Relaxed structures: R3c BiFeO3(11-20) on Pbca ZnAs(010)

1 cell of BiFeO3(11-20) on 1 of ZnAs(010), with [1-10-1] along [100]; the film is strained by +1.4% and −4.5% in the plane and +2.1% along its normal. The learned potential PET-MAD placed the film on the substrate, for up to three pairs of terminations. DFT then relaxed up to 6 Å on each side of the interface, with the rest of the substrate held and the rest of the film rigid, and the same atoms of each slab alone.

The interface (28 As, 14 Bi, 14 Fe, 42 O and 28 Zn atoms), relaxed in r2SCAN+rVV10:
126
Lattice="5.6609 0 0 0 7.5307 0 0 0 57.6" pbc="T T F"
As 2.031 0.744 6.714
As 4.864 3.019 6.714
Zn 3.239 4.708 7.402
Zn 0.407 6.588 7.396
As 0.787 4.324 8.057
As 3.617 6.973 8.057
Zn 5.599 1.324 8.349
Zn 2.772 2.435 8.349
Zn 5.476 4.753 10.282
Zn 2.648 6.544 10.283
As 0.792 0.77 10.59
As 3.623 2.996 10.591
As 2.053 4.53 11.634
As 4.884 6.766 11.634
Zn 3.051 1.005 11.936
Zn 0.22 2.761 11.936
Zn 3.051 4.77 13.871
Zn 0.22 6.526 13.871
As 2.053 0.765 14.173
As 4.884 3.001 14.173
As 0.777 4.53 15.241
As 3.608 6.766 15.241
Zn 5.441 1.005 15.543
Zn 2.61 2.761 15.543
Zn 5.441 4.77 17.478
Zn 2.61 6.526 17.478
As 0.777 0.765 17.78
As 3.608 3.001 17.78
As 2.053 4.53 18.848
As 4.884 6.766 18.848
Zn 3.051 1.005 19.151
Zn 0.22 2.761 19.151
Zn 3.051 4.77 21.086
Zn 0.22 6.526 21.086
As 2.053 0.765 21.388
As 4.884 3.001 21.388
As 0.777 4.53 22.456
As 3.608 6.766 22.456
Zn 5.441 1.005 22.758
Zn 2.61 2.761 22.758
Zn 5.441 4.77 24.693
Zn 2.61 6.526 24.693
As 0.777 0.765 24.995
As 3.608 3.001 24.995
As 2.019 4.503 26.039
As 4.894 6.762 26.024
Zn 3.034 0.999 26.355
Zn 0.164 2.76 26.406
Zn 0.382 6.524 28.188
Zn 2.886 4.692 28.31
As 2.099 0.817 28.623
As 4.835 3.083 28.679
As 3.767 6.744 29.356
Zn 5.526 1.03 29.784
As 0.726 4.586 29.791
Zn 2.613 2.869 30.234
O 0.163 0.669 31.668
O 2.925 1.627 31.709
O 3.402 4.141 31.654
Bi 4.61 6.036 31.854
Fe 1.802 0.574 32.745
Bi 4.661 2.354 32.828
O 2.389 6.363 32.804
Fe 2.267 4.553 33.114
O 0.853 3.922 34.119
O 3.692 1.052 34.206
O 0.946 0.971 34.367
O 3.573 4.067 34.398
O 5.414 6.282 35.27
Fe 4.968 0.65 35.569
Fe 5.015 4.444 35.603
Bi 1.896 2.619 35.679
Bi 1.896 6.468 35.738
O 5.354 2.538 36.11
O 1.275 4.661 36.837
O 3.767 0.249 37.025
O 0.981 0.323 37.116
O 4.1 4.594 37.324
O 2.617 2.547 38.133
Fe 2.286 0.697 38.52
Bi 4.846 2.757 38.528
Fe 2.284 4.462 38.498
Bi 4.846 6.52 38.489
O 2.617 6.312 38.885
O 4.1 0.83 39.694
O 0.946 4.098 39.838
O 3.779 4.1 40.017
O 1.27 0.828 40.162
O 5.447 6.312 40.971
Fe 5.115 0.696 41.336
Bi 2.015 2.755 41.328
Fe 5.116 4.463 41.358
Bi 2.016 6.522 41.367
O 5.448 2.547 41.723
O 1.27 4.595 42.532
O 3.777 0.333 42.677
O 0.948 0.334 42.855
O 4.1 4.594 43.001
O 2.617 2.547 43.81
Fe 2.286 0.697 44.197
Bi 4.846 2.757 44.205
Fe 2.284 4.462 44.175
Bi 4.846 6.52 44.166
O 2.617 6.312 44.562
O 4.1 0.83 45.371
O 0.946 4.098 45.515
O 3.783 4.081 45.66
O 1.274 0.878 45.834
O 5.433 6.361 46.621
Fe 5.084 0.679 47.007
Bi 1.993 2.793 46.964
Fe 5.101 4.509 47.015
Bi 2.016 6.527 47.044
O 5.43 2.508 47.381
O 1.145 4.614 48.091
O 3.686 0.315 48.282
O 4.018 4.577 48.543
O 0.955 0.289 48.622
Bi 4.664 2.72 49.714
Fe 2.341 0.733 49.751
O 2.375 2.716 49.765
Fe 1.645 4.454 49.911
Bi 4.581 6.368 50.002
O 2.504 6 50.342
O 0.043 4.29 50.828
O 3.728 0.724 50.931

The strained slab of R3c BiFeO3(11-20) alone (14 Bi, 14 Fe and 42 O atoms), relaxed in r2SCAN+rVV10:
70
Lattice="5.6609 0 0 0 7.5307 0 0 0 33.6" pbc="T T F"
O 3.932 4.527 7.221
O 0.13 0.561 7.326
O 2.536 2.372 7.818
Fe 1.782 0.697 8.21
Bi 4.697 2.606 8.158
Fe 2.41 4.409 8.315
O 2.411 6.412 8.346
Bi 4.727 6.462 8.379
O 3.991 0.827 9.534
O 0.945 4.001 9.539
O 3.684 4.058 9.841
O 1.169 0.872 10.013
O 5.424 6.28 10.679
Fe 5.074 0.717 11.1
Bi 2.001 2.756 11.068
Fe 5.098 4.427 11.118
Bi 1.99 6.535 11.161
O 5.429 2.55 11.561
O 1.271 4.656 12.286
O 3.763 0.258 12.461
O 0.939 0.241 12.629
O 4.104 4.591 12.779
O 2.621 2.545 13.588
Bi 4.849 6.518 13.944
Fe 2.29 0.695 13.975
Bi 4.85 2.755 13.983
Fe 2.288 4.46 13.953
O 2.621 6.31 14.339
O 4.104 0.828 15.149
O 0.95 4.096 15.293
O 3.783 4.098 15.472
O 1.274 0.826 15.617
O 5.452 6.31 16.426
Fe 5.119 0.694 16.791
Bi 2.019 2.753 16.783
Fe 5.12 4.461 16.813
Bi 2.02 6.52 16.822
O 5.452 2.545 17.178
O 1.274 4.593 17.987
O 3.781 0.331 18.132
O 0.953 0.332 18.31
O 4.104 4.591 18.456
O 2.621 2.545 19.265
Fe 2.288 4.46 19.63
Bi 4.849 6.518 19.621
Fe 2.29 0.695 19.652
Bi 4.85 2.755 19.66
O 2.621 6.31 20.017
O 4.104 0.828 20.826
O 0.95 4.096 20.97
O 3.787 4.079 21.115
O 1.278 0.876 21.288
O 5.437 6.359 22.076
Bi 1.997 2.791 22.419
Fe 5.088 0.677 22.462
Fe 5.105 4.507 22.47
Bi 2.02 6.525 22.498
O 5.434 2.506 22.836
O 1.149 4.612 23.546
O 3.69 0.312 23.737
O 4.022 4.575 23.998
O 0.959 0.287 24.077
Fe 2.345 0.731 25.206
O 2.379 2.714 25.22
Bi 4.668 2.718 25.169
Fe 1.649 4.452 25.366
Bi 4.585 6.366 25.457
O 2.508 5.997 25.796
O 0.047 4.288 26.282
O 3.732 0.722 26.385

The interface (28 As, 14 Bi, 14 Fe, 42 O and 28 Zn atoms), relaxed in r2SCAN+rVV10:
126
Lattice="5.6609 0 0 0 7.5307 0 0 0 57.6" pbc="T T F"
As 2.031 0.744 6.929
As 4.864 3.019 6.928
Zn 3.239 4.708 7.616
Zn 0.407 6.588 7.611
As 0.787 4.324 8.271
As 3.617 6.973 8.271
Zn 5.599 1.324 8.564
Zn 2.772 2.435 8.564
Zn 5.476 4.753 10.496
Zn 2.648 6.544 10.498
As 0.792 0.77 10.804
As 3.623 2.996 10.806
As 2.053 4.53 11.848
As 4.884 6.766 11.848
Zn 3.051 1.005 12.15
Zn 0.22 2.761 12.15
Zn 3.051 4.77 14.085
Zn 0.22 6.526 14.085
As 2.053 0.765 14.387
As 4.884 3.001 14.387
As 0.777 4.53 15.455
As 3.608 6.766 15.455
Zn 5.441 1.005 15.758
Zn 2.61 2.761 15.758
Zn 5.441 4.77 17.693
Zn 2.61 6.526 17.693
As 0.777 0.765 17.995
As 3.608 3.001 17.995
As 2.053 4.53 19.063
As 4.884 6.766 19.063
Zn 3.051 1.005 19.365
Zn 0.22 2.761 19.365
Zn 3.051 4.77 21.3
Zn 0.22 6.526 21.3
As 2.053 0.765 21.602
As 4.884 3.001 21.602
As 0.777 4.53 22.67
As 3.608 6.766 22.67
Zn 5.441 1.005 22.972
Zn 2.61 2.761 22.972
Zn 5.441 4.77 24.907
Zn 2.61 6.526 24.907
As 0.777 0.765 25.21
As 3.608 3.001 25.21
As 4.86 6.773 26.212
As 2.052 4.52 26.302
Zn 3.027 1.002 26.569
Zn 0.195 2.755 26.603
Zn 0.065 6.517 28.448
Zn 3.163 4.718 28.516
As 2.074 0.604 28.799
As 4.855 2.935 28.875
As 0.845 4.537 29.689
As 3.647 6.674 29.934
Zn 5.495 0.894 30.056
Zn 2.469 2.632 30.092
O 0.545 4.828 31.417
O 0.19 0.925 31.917
O 2.547 2.727 32.023
Fe 1.99 0.959 32.828
Fe 2.022 4.712 32.763
Bi 4.721 2.944 32.855
Bi 4.658 6.763 32.933
O 2.392 6.585 33.08
O 3.966 1.143 33.957
O 0.717 4.056 34.178
O 3.538 4.181 34.317
O 1.12 1.081 34.628
O 5.204 6.481 35.157
Fe 4.952 0.908 35.711
Bi 1.857 2.951 35.68
Fe 4.901 4.613 35.715
Bi 1.831 6.72 35.737
O 5.226 2.724 36.184
O 0.998 4.869 36.875
O 3.519 0.434 36.983
O 0.681 0.391 37.202
O 3.828 4.775 37.362
O 2.345 2.728 38.171
Fe 2.012 4.643 38.536
Bi 4.574 6.702 38.528
Fe 2.014 0.879 38.558
Bi 4.574 2.938 38.566
O 2.345 6.494 38.923
O 3.828 1.011 39.732
O 0.674 4.28 39.877
O 3.507 4.281 40.055
O 0.998 1.01 40.2
O 5.176 6.494 41.009
Fe 4.843 0.878 41.374
Bi 1.743 2.937 41.366
Fe 4.844 4.644 41.396
Bi 1.744 6.704 41.405
O 5.176 2.728 41.761
O 0.998 4.777 42.571
O 3.505 0.514 42.715
O 0.677 0.516 42.893
O 3.828 4.775 43.039
O 2.345 2.728 43.848
Fe 2.014 0.879 44.235
Bi 4.574 2.938 44.243
Fe 2.012 4.643 44.213
Bi 4.574 6.702 44.204
O 2.345 6.494 44.6
O 3.828 1.011 45.409
O 0.674 4.28 45.553
O 0.95 1.106 45.821
O 3.508 4.218 45.763
O 5.115 6.495 46.572
Bi 1.743 2.945 47.022
Bi 1.768 6.697 46.982
Fe 4.825 0.869 47.071
Fe 4.8 4.693 47.116
O 5.154 2.762 47.644
O 0.928 4.888 48.073
O 0.618 0.37 48.371
O 3.496 0.543 48.416
O 3.63 4.984 48.69
O 2.104 2.769 49.632
Fe 1.776 4.774 49.749
Fe 1.616 0.921 49.862
Bi 4.451 6.715 49.886
Bi 4.725 2.923 50.004
O 2.281 6.666 50.368
O 0.211 4.59 50.714
O 0.057 1.202 50.844

The strained slab of R3c BiFeO3(11-20) alone (14 Bi, 14 Fe and 42 O atoms), relaxed in r2SCAN+rVV10:
70
Lattice="5.6609 0 0 0 7.5307 0 0 0 33.6" pbc="T T F"
O 5.093 4.933 7.344
O 5.124 0.769 7.474
O 1.736 2.788 7.784
Fe 1.057 4.663 8.156
Fe 1.129 0.928 8.252
Bi 3.889 2.846 8.283
O 1.625 6.55 8.27
Bi 4.075 6.607 8.377
O 3.269 1.219 9.629
O 0.256 4.147 9.783
O 3.097 4.283 9.8
O 0.543 1.123 10.048
O 4.8 6.5 10.599
Fe 4.457 0.937 11.127
Bi 1.443 2.933 11.125
Fe 4.479 4.609 11.148
Bi 1.37 6.705 11.191
O 4.819 2.733 11.677
O 0.653 4.905 12.348
O 3.151 0.424 12.476
O 0.331 0.414 12.647
O 3.494 4.783 12.819
O 2.011 2.736 13.627
Fe 1.68 0.887 14.014
Bi 4.24 2.946 14.023
Fe 1.678 4.651 13.992
Bi 4.239 6.71 13.984
O 2.011 6.501 14.379
O 3.494 1.019 15.188
O 0.34 4.287 15.333
O 3.173 4.289 15.511
O 0.664 1.018 15.657
O 4.841 6.502 16.466
Fe 4.509 0.886 16.831
Bi 1.409 2.944 16.823
Fe 4.51 4.652 16.853
Bi 1.409 6.712 16.861
O 4.841 2.736 17.218
O 0.664 4.784 18.027
O 3.171 0.522 18.172
O 0.342 0.524 18.35
O 3.494 4.783 18.495
O 2.011 2.736 19.304
Fe 1.68 0.887 19.691
Bi 4.24 2.946 19.7
Fe 1.678 4.651 19.669
Bi 4.239 6.71 19.661
O 2.011 6.501 20.056
O 3.494 1.019 20.866
O 0.34 4.287 21.01
O 3.173 4.226 21.22
O 0.616 1.114 21.278
O 4.781 6.502 22.029
Bi 1.433 6.705 22.438
Fe 4.491 0.877 22.528
Bi 1.409 2.952 22.479
Fe 4.466 4.701 22.572
O 4.82 2.77 23.101
O 0.594 4.896 23.529
O 0.283 0.378 23.828
O 3.162 0.551 23.873
O 3.296 4.992 24.146
O 1.769 2.777 25.088
Fe 1.442 4.781 25.206
Fe 1.281 0.929 25.319
Bi 4.117 6.722 25.342
Bi 4.391 2.931 25.461
O 1.947 6.674 25.824
O 5.537 4.598 26.17
O 5.384 1.209 26.301

The interface (28 As, 14 Bi, 14 Fe, 42 O and 28 Zn atoms), relaxed in r2SCAN+rVV10:
126
Lattice="5.6609 0 0 0 7.5307 0 0 0 57.6" pbc="T T F"
As 2.031 0.744 6.819
As 4.864 3.019 6.819
Zn 3.239 4.708 7.507
Zn 0.407 6.588 7.501
As 0.787 4.324 8.162
As 3.617 6.973 8.161
Zn 5.599 1.324 8.454
Zn 2.772 2.435 8.454
Zn 5.476 4.753 10.386
Zn 2.648 6.544 10.388
As 0.792 0.77 10.695
As 3.623 2.996 10.696
As 2.053 4.53 11.738
As 4.884 6.766 11.738
Zn 3.051 1.005 12.041
Zn 0.22 2.761 12.041
Zn 3.051 4.77 13.976
Zn 0.22 6.526 13.976
As 2.053 0.765 14.278
As 4.884 3.001 14.278
As 0.777 4.53 15.346
As 3.608 6.766 15.346
Zn 5.441 1.005 15.648
Zn 2.61 2.761 15.648
Zn 5.441 4.77 17.583
Zn 2.61 6.526 17.583
As 0.777 0.765 17.885
As 3.608 3.001 17.885
As 2.053 4.53 18.953
As 4.884 6.766 18.953
Zn 3.051 1.005 19.255
Zn 0.22 2.761 19.255
Zn 3.051 4.77 21.19
Zn 0.22 6.526 21.19
As 2.053 0.765 21.493
As 4.884 3.001 21.493
As 0.777 4.53 22.561
As 3.608 6.766 22.561
Zn 5.441 1.005 22.863
Zn 2.61 2.761 22.863
Zn 5.441 4.77 24.798
Zn 2.61 6.526 24.798
As 0.777 0.765 25.1
As 3.608 3.001 25.1
As 2.032 4.524 26.111
As 4.888 6.77 26.191
Zn 3.041 1.007 26.475
Zn 0.194 2.767 26.466
Zn 2.858 4.788 28.372
Zn 0.396 6.498 28.375
As 2.05 0.795 28.732
As 4.894 3.145 28.693
As 3.739 6.776 29.557
Zn 2.607 2.852 29.911
As 0.776 4.603 29.898
Zn 5.408 1.122 29.955
O 3.507 6.557 31.328
O 3.046 2.778 31.764
O 5.586 1.025 31.869
Fe 4.947 2.723 32.724
Fe 5.029 6.785 32.725
Bi 2.58 4.908 32.799
Bi 2.21 1.065 32.884
O 4.691 4.623 33.002
O 3.373 6.701 34.006
O 0.838 2.293 34.093
O 3.669 2.208 34.296
O 0.558 6.788 34.256
O 1.986 4.59 35.074
Bi 5.421 4.826 35.535
Bi 5.378 1.024 35.599
Fe 2.326 2.739 35.612
Fe 2.323 6.545 35.598
O 1.965 0.842 36.056
O 0.467 2.973 36.725
O 3.651 6.089 36.922
O 0.798 6.099 37.019
O 3.337 2.897 37.25
O 4.82 0.85 38.059
Fe 5.153 2.765 38.424
Bi 2.592 4.824 38.416
Fe 5.152 6.532 38.446
Bi 2.591 1.06 38.455
O 4.82 4.615 38.811
O 3.337 6.664 39.62
O 0.83 2.402 39.765
O 3.659 2.403 39.943
O 0.507 6.662 40.089
O 1.99 4.616 40.898
Bi 5.422 1.059 41.254
Fe 2.321 2.766 41.285
Bi 5.422 4.826 41.293
Fe 2.323 6.531 41.263
O 1.99 0.85 41.65
O 0.507 2.898 42.459
O 3.661 6.167 42.603
O 0.828 6.169 42.782
O 3.337 2.897 42.927
O 4.82 0.85 43.736
Bi 2.591 1.06 44.132
Fe 5.153 2.765 44.101
Bi 2.592 4.824 44.093
Fe 5.152 6.532 44.123
O 4.82 4.615 44.488
O 3.337 6.664 45.297
O 0.83 2.402 45.442
O 3.657 2.393 45.569
O 0.536 6.704 45.721
O 1.967 4.618 46.501
Bi 5.494 1.014 46.867
Fe 2.348 2.779 46.931
Bi 5.441 4.757 46.918
Fe 2.309 6.515 46.94
O 2.034 0.861 47.309
O 0.614 2.932 48.19
O 3.612 6.064 48.242
O 3.446 3.131 48.404
O 0.804 6.181 48.391
O 4.858 0.876 49.37
Fe 5.003 6.485 49.531
Fe 4.975 2.835 49.552
Bi 2.728 0.943 49.967
Bi 2.765 4.687 49.963
O 4.953 4.651 50.128
O 3.557 6.696 50.841
O 3.627 2.585 50.952

The strained slab of R3c BiFeO3(11-20) alone (14 Bi, 14 Fe and 42 O atoms), relaxed in r2SCAN+rVV10:
70
Lattice="5.6609 0 0 0 7.5307 0 0 0 33.6" pbc="T T F"
O 3.237 6.448 7.181
O 2.95 2.771 7.527
O 5.242 0.994 7.766
Bi 2.394 4.773 8.205
Bi 1.79 0.936 8.277
Fe 4.638 6.784 8.393
Fe 4.64 2.683 8.493
O 4.582 4.662 8.614
O 0.813 2.356 9.675
O 0.529 6.845 9.76
O 3.412 7.151 9.782
O 3.791 2.451 10.148
O 1.967 4.688 10.672
Bi 5.338 1.047 11.223
Fe 2.283 2.804 11.217
Bi 5.408 4.854 11.154
Fe 2.293 6.623 11.183
O 1.919 0.92 11.706
O 0.434 3.054 12.345
O 3.593 6.15 12.547
O 0.741 6.179 12.626
O 3.298 2.952 12.869
O 4.781 0.905 13.678
Fe 5.114 2.82 14.043
Bi 2.553 4.879 14.034
Bi 2.552 1.115 14.073
Fe 5.112 6.586 14.064
O 4.781 4.67 14.429
O 3.298 6.719 15.239
O 0.791 2.457 15.383
O 3.619 2.458 15.561
O 0.468 6.717 15.707
O 1.951 4.671 16.516
Bi 5.383 1.113 16.873
Fe 2.282 2.821 16.903
Bi 5.383 4.88 16.912
Fe 2.283 6.585 16.881
O 1.95 0.905 17.268
O 0.467 2.953 18.077
O 3.621 6.222 18.221
O 0.789 6.223 18.4
O 3.298 2.952 18.546
O 4.781 0.905 19.355
Fe 5.114 2.82 19.72
Bi 2.553 4.879 19.711
Fe 5.112 6.586 19.741
Bi 2.552 1.115 19.75
O 4.781 4.67 20.106
O 3.298 6.719 20.916
O 0.791 2.457 21.06
O 3.618 2.448 21.187
O 0.496 6.759 21.339
O 1.928 4.673 22.119
Bi 5.455 1.069 22.485
Fe 2.308 2.834 22.549
Bi 5.402 4.812 22.536
Fe 2.27 6.57 22.558
O 1.995 0.916 22.927
O 0.575 2.986 23.809
O 3.573 6.119 23.86
O 3.406 3.186 24.022
O 0.765 6.236 24.009
O 4.819 0.931 24.988
Fe 4.964 6.539 25.149
Fe 4.935 2.889 25.17
Bi 2.689 0.998 25.585
Bi 2.725 4.742 25.581
O 4.914 4.706 25.746
O 3.517 6.751 26.459
O 3.588 2.64 26.57
